Relaxed structures from a DFT study of the reaction SiCl4(g) → SiCl3* + Cl* (dissociative adsorption) at neighbouring atoms of two dimers in one row (bare Ge and bare Ge) on otherwise H-covered Si(001)-2×1

They can include metastable forms and reference structures, such as a clean host or a free molecule. Learned potentials proposed many of the starting structures, and made any amorphous part.

A slab (Cl4Ge2H46Si111), relaxed in r2SCAN+rVV10 with the first 64 atoms held:
163
Lattice="15.3748 0 0 0 15.3748 0 0 0 27.5" pbc="T T F"
H 1.922 0.789 6
H 5.766 0.789 6
H 9.609 0.789 6
H 13.453 0.789 6
H 1.922 3.055 6
H 5.766 3.055 6
H 9.609 3.055 6
H 13.453 3.055 6
H 1.922 4.633 6
H 5.766 4.633 6
H 9.609 4.633 6
H 13.453 4.633 6
H 1.922 6.899 6
H 5.766 6.899 6
H 9.609 6.899 6
H 13.453 6.899 6
H 1.922 8.476 6
H 5.766 8.476 6
H 9.609 8.476 6
H 13.453 8.476 6
H 1.922 10.742 6
H 5.766 10.742 6
H 9.609 10.742 6
H 13.453 10.742 6
H 1.922 12.32 6
H 5.766 12.32 6
H 9.609 12.32 6
H 13.453 12.32 6
H 1.922 14.586 6
H 5.766 14.586 6
H 9.609 14.586 6
H 13.453 14.586 6
Si 1.922 1.922 6.968
Si 5.766 1.922 6.968
Si 9.609 1.922 6.968
Si 13.453 1.922 6.968
Si 1.922 5.766 6.968
Si 5.766 5.766 6.968
Si 9.609 5.766 6.968
Si 13.453 5.766 6.968
Si 1.922 9.609 6.968
Si 5.766 9.609 6.968
Si 9.609 9.609 6.968
Si 13.453 9.609 6.968
Si 1.922 13.453 6.968
Si 5.766 13.453 6.968
Si 9.609 13.453 6.968
Si 13.453 13.453 6.968
Si 0 1.922 8.327
Si 3.844 1.922 8.327
Si 7.687 1.922 8.327
Si 11.531 1.922 8.327
Si 0 5.766 8.327
Si 3.844 5.766 8.327
Si 7.687 5.766 8.327
Si 11.531 5.766 8.327
Si 0 9.609 8.327
Si 3.844 9.609 8.327
Si 7.687 9.609 8.327
Si 11.531 9.609 8.327
Si 0 13.453 8.327
Si 3.844 13.453 8.327
Si 7.687 13.453 8.327
Si 11.531 13.453 8.327
Si 3.871 0.001 9.678
Si 7.655 -0.001 9.683
Si 11.573 0.001 9.677
Si 15.344 0 9.685
Si 3.877 3.845 9.685
Si 7.653 3.844 9.685
Si 11.563 3.844 9.683
Si 15.344 3.842 9.681
Si 3.874 7.686 9.685
Si 7.654 7.688 9.689
Si 11.557 7.687 9.69
Si 15.34 7.688 9.685
Si 3.877 11.53 9.685
Si 7.654 11.53 9.686
Si 11.565 11.53 9.684
Si 15.345 11.532 9.683
Si 9.62 0.005 10.942
Si 1.922 -0.001 10.96
Si 1.922 3.842 10.958
Si 9.608 3.847 10.957
Si 1.92 7.687 10.961
Si 9.603 7.688 10.975
Si 1.923 11.53 10.961
Si 9.61 11.53 10.959
Si 5.757 0.004 11.113
Si 13.456 0 11.126
Si 5.765 3.847 11.13
Si 13.455 3.837 11.118
Si 5.763 7.682 11.13
Si 13.45 7.687 11.127
Si 5.765 11.526 11.129
Si 13.455 11.536 11.122
Si 1.923 1.921 12.275
Si 9.618 1.92 12.262
Si 1.919 5.763 12.274
Si 9.599 5.761 12.289
Si 1.923 9.609 12.278
Si 9.611 9.617 12.294
Si 1.924 13.452 12.277
Si 9.625 13.46 12.26
Si 5.76 1.92 12.521
Si 13.454 1.921 12.528
Si 5.76 5.766 12.543
Si 13.455 5.754 12.516
Si 5.748 9.6 12.535
Si 13.457 9.617 12.521
Si 5.747 13.46 12.512
Si 13.457 13.455 12.529
Si 7.8 1.914 13.739
Si 7.788 13.518 13.709
Si 0.11 1.92 13.768
Si 3.734 1.921 13.77
Si 11.422 1.921 13.765
Si 7.788 5.729 13.796
Si 11.43 5.743 13.757
Si 0.104 5.759 13.763
Si 3.725 5.765 13.775
Si 0.107 9.613 13.766
Si 3.725 9.606 13.786
Si 7.778 9.598 13.771
Si 11.438 9.622 13.778
Si 0.112 13.452 13.77
Si 3.733 13.451 13.776
Si 11.427 13.457 13.773
Si 0.719 0 14.989
Si 3.127 0 14.992
Si 8.402 0.015 14.982
Si 10.809 0.003 14.989
Si 0.715 3.842 14.989
Si 3.124 3.841 14.992
Si 8.399 3.802 14.992
Si 10.808 3.834 14.996
Si 0.697 7.685 14.98
Si 3.101 7.682 14.995
Ge 8.446 7.678 15.039
Si 10.894 7.675 14.972
Si 0.719 11.531 14.991
Si 3.129 11.531 15.003
Si 10.856 11.542 15.018
Ge 8.396 11.581 14.951
H 0.18 0 16.381
H 3.662 0.003 16.385
H 7.842 0.001 16.363
H 11.342 0.005 16.382
H 7.835 3.733 16.367
H 0.176 3.842 16.38
H 3.659 3.842 16.385
H 11.349 3.836 16.387
H 0.157 7.684 16.372
H 3.602 7.67 16.397
H 11.433 7.657 16.361
H 0.175 11.53 16.381
H 3.66 11.532 16.396
H 11.358 11.552 16.421
Cl 7.42 11.76 16.904
Si 8.017 7.765 17.366
Cl 6.096 8.268 17.84
Cl 8.424 5.941 18.21
Cl 9.289 9.104 18.244

A slab (Cl4Ge2H46Si111), relaxed in r2SCAN+rVV10 with the first 64 atoms held:
163
Lattice="15.3748 0 0 0 15.3748 0 0 0 27.5" pbc="T T F"
H 1.922 0.789 6
H 5.766 0.789 6
H 9.609 0.789 6
H 13.453 0.789 6
H 1.922 3.055 6
H 5.766 3.055 6
H 9.609 3.055 6
H 13.453 3.055 6
H 1.922 4.633 6
H 5.766 4.633 6
H 9.609 4.633 6
H 13.453 4.633 6
H 1.922 6.899 6
H 5.766 6.899 6
H 9.609 6.899 6
H 13.453 6.899 6
H 1.922 8.476 6
H 5.766 8.476 6
H 9.609 8.476 6
H 13.453 8.476 6
H 1.922 10.742 6
H 5.766 10.742 6
H 9.609 10.742 6
H 13.453 10.742 6
H 1.922 12.32 6
H 5.766 12.32 6
H 9.609 12.32 6
H 13.453 12.32 6
H 1.922 14.586 6
H 5.766 14.586 6
H 9.609 14.586 6
H 13.453 14.586 6
Si 1.922 1.922 6.968
Si 5.766 1.922 6.968
Si 9.609 1.922 6.968
Si 13.453 1.922 6.968
Si 1.922 5.766 6.968
Si 5.766 5.766 6.968
Si 9.609 5.766 6.968
Si 13.453 5.766 6.968
Si 1.922 9.609 6.968
Si 5.766 9.609 6.968
Si 9.609 9.609 6.968
Si 13.453 9.609 6.968
Si 1.922 13.453 6.968
Si 5.766 13.453 6.968
Si 9.609 13.453 6.968
Si 13.453 13.453 6.968
Si 0 1.922 8.327
Si 3.844 1.922 8.327
Si 7.687 1.922 8.327
Si 11.531 1.922 8.327
Si 0 5.766 8.327
Si 3.844 5.766 8.327
Si 7.687 5.766 8.327
Si 11.531 5.766 8.327
Si 0 9.609 8.327
Si 3.844 9.609 8.327
Si 7.687 9.609 8.327
Si 11.531 9.609 8.327
Si 0 13.453 8.327
Si 3.844 13.453 8.327
Si 7.687 13.453 8.327
Si 11.531 13.453 8.327
Si 3.875 0.001 9.681
Si 7.656 0 9.684
Si 11.568 0.001 9.68
Si 15.344 0.001 9.682
Si 3.875 3.843 9.681
Si 7.656 3.844 9.684
Si 11.567 3.843 9.681
Si 15.343 3.843 9.682
Si 3.875 7.687 9.683
Si 7.657 7.689 9.688
Si 11.559 7.689 9.689
Si 15.341 7.687 9.683
Si 3.875 11.531 9.683
Si 7.657 11.53 9.688
Si 11.558 11.529 9.689
Si 15.341 11.532 9.683
Si 1.922 0.001 10.957
Si 9.614 0.002 10.952
Si 1.922 3.843 10.958
Si 9.614 3.844 10.955
Si 1.921 7.687 10.957
Si 9.605 7.694 10.975
Si 1.921 11.532 10.958
Si 9.605 11.525 10.976
Si 5.762 0.003 11.12
Si 13.457 0.004 11.12
Si 5.763 3.84 11.12
Si 13.456 3.841 11.122
Si 5.763 7.685 11.125
Si 13.453 7.684 11.123
Si 5.764 11.533 11.125
Si 13.453 11.533 11.124
Si 1.922 1.922 12.274
Si 9.613 1.922 12.268
Si 1.921 5.765 12.274
Si 9.614 5.766 12.278
Si 1.919 9.609 12.273
Si 9.615 9.608 12.319
Si 1.921 13.454 12.273
Si 9.614 13.456 12.274
Si 5.764 1.921 12.525
Si 13.453 1.921 12.526
Si 5.757 5.76 12.521
Si 13.456 5.76 12.523
Si 5.748 9.609 12.523
Si 13.46 9.607 12.521
Si 5.757 13.458 12.52
Si 13.457 13.46 12.519
Si 7.785 13.492 13.748
Si 0.109 1.922 13.767
Si 3.734 1.922 13.768
Si 7.798 1.92 13.757
Si 11.422 1.921 13.766
Si 7.785 5.728 13.752
Si 0.109 5.764 13.767
Si 3.732 5.764 13.768
Si 11.43 5.76 13.768
Si 0.109 9.608 13.766
Si 3.726 9.609 13.771
Si 7.755 9.6 13.782
Si 11.452 9.607 13.786
Si 0.107 13.456 13.764
Si 3.732 13.455 13.769
Si 11.432 13.461 13.762
Si 0.717 0.001 14.987
Si 3.125 0.001 14.989
Si 8.402 0.013 14.985
Si 10.811 0.001 14.989
Si 0.717 3.843 14.987
Si 3.125 3.843 14.988
Si 8.403 3.829 14.982
Si 10.812 3.841 14.987
Si 0.716 7.686 14.987
Si 3.124 7.686 14.989
Ge 8.401 7.663 15.009
Si 10.858 7.681 14.994
Si 0.71 11.532 14.982
Si 3.117 11.533 14.985
Ge 8.419 11.548 14.973
Si 10.869 11.539 14.985
H 0.18 -0.001 16.38
H 3.661 0 16.382
H 7.856 0.016 16.374
H 11.344 0.001 16.384
H 0.181 3.843 16.38
H 3.661 3.844 16.381
H 7.862 3.831 16.374
H 11.345 3.838 16.381
H 0.179 7.687 16.38
H 3.66 7.688 16.383
H 11.392 7.667 16.389
H 0.176 11.532 16.377
H 3.636 11.535 16.384
H 11.391 11.557 16.383
Cl 6.195 11.225 17.988
Cl 9.107 9.657 18.149
Cl 8.988 12.959 18.413
Si 8.031 11.227 18.842
Cl 7.832 11.059 20.846

A slab (Cl4Ge2H46Si111), relaxed in r2SCAN+rVV10 with the first 64 atoms held:
163
Lattice="15.3748 0 0 0 15.3748 0 0 0 27.5" pbc="T T F"
H 1.922 0.789 6
H 5.766 0.789 6
H 9.609 0.789 6
H 13.453 0.789 6
H 1.922 3.055 6
H 5.766 3.055 6
H 9.609 3.055 6
H 13.453 3.055 6
H 1.922 4.633 6
H 5.766 4.633 6
H 9.609 4.633 6
H 13.453 4.633 6
H 1.922 6.899 6
H 5.766 6.899 6
H 9.609 6.899 6
H 13.453 6.899 6
H 1.922 8.476 6
H 5.766 8.476 6
H 9.609 8.476 6
H 13.453 8.476 6
H 1.922 10.742 6
H 5.766 10.742 6
H 9.609 10.742 6
H 13.453 10.742 6
H 1.922 12.32 6
H 5.766 12.32 6
H 9.609 12.32 6
H 13.453 12.32 6
H 1.922 14.586 6
H 5.766 14.586 6
H 9.609 14.586 6
H 13.453 14.586 6
Si 1.922 1.922 6.968
Si 5.766 1.922 6.968
Si 9.609 1.922 6.968
Si 13.453 1.922 6.968
Si 1.922 5.766 6.968
Si 5.766 5.766 6.968
Si 9.609 5.766 6.968
Si 13.453 5.766 6.968
Si 1.922 9.609 6.968
Si 5.766 9.609 6.968
Si 9.609 9.609 6.968
Si 13.453 9.609 6.968
Si 1.922 13.453 6.968
Si 5.766 13.453 6.968
Si 9.609 13.453 6.968
Si 13.453 13.453 6.968
Si 0 1.922 8.327
Si 3.844 1.922 8.327
Si 7.687 1.922 8.327
Si 11.531 1.922 8.327
Si 0 5.766 8.327
Si 3.844 5.766 8.327
Si 7.687 5.766 8.327
Si 11.531 5.766 8.327
Si 0 9.609 8.327
Si 3.844 9.609 8.327
Si 7.687 9.609 8.327
Si 11.531 9.609 8.327
Si 0 13.453 8.327
Si 3.844 13.453 8.327
Si 7.687 13.453 8.327
Si 11.531 13.453 8.327
Si 3.877 -0.001 9.684
Si 7.655 -0.001 9.686
Si 11.569 0.001 9.68
Si 15.346 0 9.684
Si 3.872 3.842 9.679
Si 7.655 3.844 9.682
Si 11.573 3.843 9.676
Si 15.346 3.843 9.682
Si 3.875 7.688 9.685
Si 7.653 7.689 9.686
Si 11.558 7.689 9.688
Si 15.341 7.686 9.682
Si 3.875 11.532 9.686
Si 7.653 11.531 9.689
Si 11.558 11.53 9.689
Si 15.342 11.532 9.684
Si 9.62 3.844 10.942
Si 9.616 0.003 10.952
Si 1.923 3.842 10.959
Si 1.919 7.685 10.958
Si 9.602 7.696 10.969
Si 1.921 11.532 10.961
Si 9.604 11.53 10.972
Si 1.925 15.371 10.962
Si 13.456 0.003 11.122
Si 5.758 3.838 11.115
Si 13.459 3.842 11.121
Si 5.764 7.69 11.129
Si 13.451 7.684 11.123
Si 5.763 11.537 11.131
Si 13.451 11.533 11.125
Si 5.764 15.371 11.129
Si 1.925 1.92 12.275
Si 9.62 1.929 12.259
Si 1.923 5.764 12.275
Si 9.622 5.761 12.262
Si 1.913 9.606 12.272
Si 9.594 9.613 12.306
Si 1.928 13.451 12.282
Si 9.618 13.462 12.277
Si 5.762 1.922 12.522
Si 13.458 1.923 12.524
Si 5.748 5.757 12.514
Si 13.46 5.76 12.522
Si 5.742 9.615 12.534
Si 13.452 9.607 12.518
Si 5.761 13.454 12.543
Si 13.455 13.458 12.523
Si 7.804 1.929 13.738
Si 7.788 5.698 13.717
Si 0.111 1.921 13.767
Si 3.735 1.919 13.771
Si 11.427 1.926 13.759
Si 0.111 5.762 13.768
Si 3.731 5.763 13.774
Si 11.433 5.755 13.765
Si 0.1 9.603 13.764
Si 3.715 9.606 13.774
Si 7.756 9.622 13.795
Si 11.432 9.607 13.774
Si 3.732 13.446 13.792
Si 0.107 13.455 13.765
Si 7.806 13.494 13.762
Si 11.43 13.466 13.772
Si 0.714 -0.001 14.989
Si 3.123 0.001 14.998
Si 8.413 0.038 14.979
Si 10.818 0.014 14.99
Si 0.718 3.841 14.989
Si 3.127 3.84 14.992
Si 8.405 3.825 14.985
Si 10.812 3.839 14.988
Ge 8.421 7.634 14.952
Si 0.714 7.684 14.988
Si 3.123 7.683 14.997
Si 10.873 7.677 14.997
Si 0.696 11.527 14.981
Si 3.099 11.52 14.999
Si 10.872 11.535 14.998
Ge 8.422 11.555 15.044
H 0.174 0 16.38
H 3.649 0.014 16.394
H 11.357 0.025 16.381
H 7.864 0.097 16.36
H 0.179 3.841 16.38
H 3.662 3.841 16.385
H 7.848 3.834 16.367
H 11.351 3.838 16.38
H 0.171 7.684 16.378
H 3.658 7.688 16.389
H 11.362 7.673 16.406
H 0.154 11.527 16.372
H 3.597 11.486 16.402
H 11.413 11.528 16.388
Cl 7.598 7.454 16.972
Cl 5.95 13.193 17.11
Si 7.671 12.073 17.237
Cl 9.118 13.261 18.082
Cl 7.299 10.551 18.531

A slab (Cl4Ge2H46Si111), relaxed in r2SCAN+rVV10 with the first 64 atoms held:
163
Lattice="15.3748 0 0 0 15.3748 0 0 0 27.5" pbc="T T F"
H 1.922 0.789 6
H 5.766 0.789 6
H 9.609 0.789 6
H 13.453 0.789 6
H 1.922 3.055 6
H 5.766 3.055 6
H 9.609 3.055 6
H 13.453 3.055 6
H 1.922 4.633 6
H 5.766 4.633 6
H 9.609 4.633 6
H 13.453 4.633 6
H 1.922 6.899 6
H 5.766 6.899 6
H 9.609 6.899 6
H 13.453 6.899 6
H 1.922 8.476 6
H 5.766 8.476 6
H 9.609 8.476 6
H 13.453 8.476 6
H 1.922 10.742 6
H 5.766 10.742 6
H 9.609 10.742 6
H 13.453 10.742 6
H 1.922 12.32 6
H 5.766 12.32 6
H 9.609 12.32 6
H 13.453 12.32 6
H 1.922 14.586 6
H 5.766 14.586 6
H 9.609 14.586 6
H 13.453 14.586 6
Si 1.922 1.922 6.968
Si 5.766 1.922 6.968
Si 9.609 1.922 6.968
Si 13.453 1.922 6.968
Si 1.922 5.766 6.968
Si 5.766 5.766 6.968
Si 9.609 5.766 6.968
Si 13.453 5.766 6.968
Si 1.922 9.609 6.968
Si 5.766 9.609 6.968
Si 9.609 9.609 6.968
Si 13.453 9.609 6.968
Si 1.922 13.453 6.968
Si 5.766 13.453 6.968
Si 9.609 13.453 6.968
Si 13.453 13.453 6.968
Si 0 1.922 8.327
Si 3.844 1.922 8.327
Si 7.687 1.922 8.327
Si 11.531 1.922 8.327
Si 0 5.766 8.327
Si 3.844 5.766 8.327
Si 7.687 5.766 8.327
Si 11.531 5.766 8.327
Si 0 9.609 8.327
Si 3.844 9.609 8.327
Si 7.687 9.609 8.327
Si 11.531 9.609 8.327
Si 0 13.453 8.327
Si 3.844 13.453 8.327
Si 7.687 13.453 8.327
Si 11.531 13.453 8.327
Si 3.874 0.001 9.681
Si 7.655 -0.001 9.684
Si 11.568 0 9.68
Si 15.345 0.001 9.682
Si 3.875 3.843 9.682
Si 7.656 3.844 9.684
Si 11.568 3.844 9.681
Si 15.344 3.843 9.683
Si 3.875 7.687 9.683
Si 7.656 7.689 9.688
Si 11.558 7.689 9.689
Si 15.341 7.686 9.682
Si 3.875 11.532 9.683
Si 7.657 11.53 9.688
Si 11.559 11.529 9.689
Si 15.342 11.532 9.683
Si 1.923 -0.001 10.959
Si 9.615 0.003 10.952
Si 1.922 3.842 10.958
Si 9.614 3.845 10.955
Si 1.92 7.685 10.956
Si 9.604 7.692 10.974
Si 1.921 11.531 10.958
Si 9.605 11.526 10.977
Si 5.762 0.004 11.12
Si 13.457 0.003 11.12
Si 5.763 3.842 11.121
Si 13.456 3.841 11.123
Si 5.763 7.684 11.124
Si 13.454 7.683 11.122
Si 5.764 11.533 11.125
Si 13.453 11.533 11.124
Si 1.923 1.921 12.275
Si 9.614 1.923 12.267
Si 1.921 5.764 12.274
Si 9.613 5.767 12.279
Si 1.918 9.607 12.271
Si 9.615 9.607 12.316
Si 1.923 13.453 12.276
Si 9.616 13.457 12.275
Si 5.764 1.922 12.524
Si 13.454 1.921 12.526
Si 5.759 5.761 12.523
Si 13.456 5.76 12.523
Si 5.746 9.608 12.521
Si 13.461 9.606 12.518
Si 5.755 13.459 12.521
Si 13.457 13.46 12.521
Si 7.784 13.502 13.746
Si 0.11 1.921 13.768
Si 3.735 1.921 13.769
Si 7.799 1.925 13.754
Si 11.423 1.921 13.766
Si 7.786 5.735 13.757
Si 0.109 5.763 13.766
Si 3.732 5.763 13.768
Si 11.431 5.761 13.768
Si 0.108 9.606 13.764
Si 3.724 9.607 13.768
Si 7.753 9.598 13.78
Si 11.453 9.603 13.78
Si 0.108 13.455 13.765
Si 3.733 13.451 13.775
Si 11.433 13.462 13.766
Si 0.717 0 14.989
Si 3.126 0 14.991
Si 8.402 0.021 14.985
Si 10.81 0.003 14.99
Si 0.717 3.842 14.987
Si 3.126 3.842 14.988
Si 8.404 3.831 14.982
Si 10.812 3.841 14.987
Si 0.715 7.685 14.986
Si 3.124 7.684 14.988
Ge 8.403 7.669 15.019
Si 10.861 7.681 14.995
Si 0.708 11.53 14.981
Si 3.114 11.527 14.986
Si 10.873 11.533 14.981
Ge 8.424 11.551 14.951
H 0.181 -0.001 16.382
H 3.662 0.001 16.385
H 7.852 0.032 16.372
H 11.344 0.005 16.385
H 0.181 3.842 16.381
H 3.661 3.844 16.382
H 7.863 3.829 16.374
H 11.346 3.839 16.381
H 0.178 7.686 16.379
H 3.66 7.688 16.381
H 11.401 7.671 16.387
H 0.174 11.529 16.376
H 3.631 11.513 16.386
H 11.39 11.54 16.381
Cl 6.05 12.929 17.619
Cl 7.833 10.204 18.249
Cl 9.278 13.188 18.299
Si 7.579 12.162 18.702
Cl 7.15 12.334 20.669
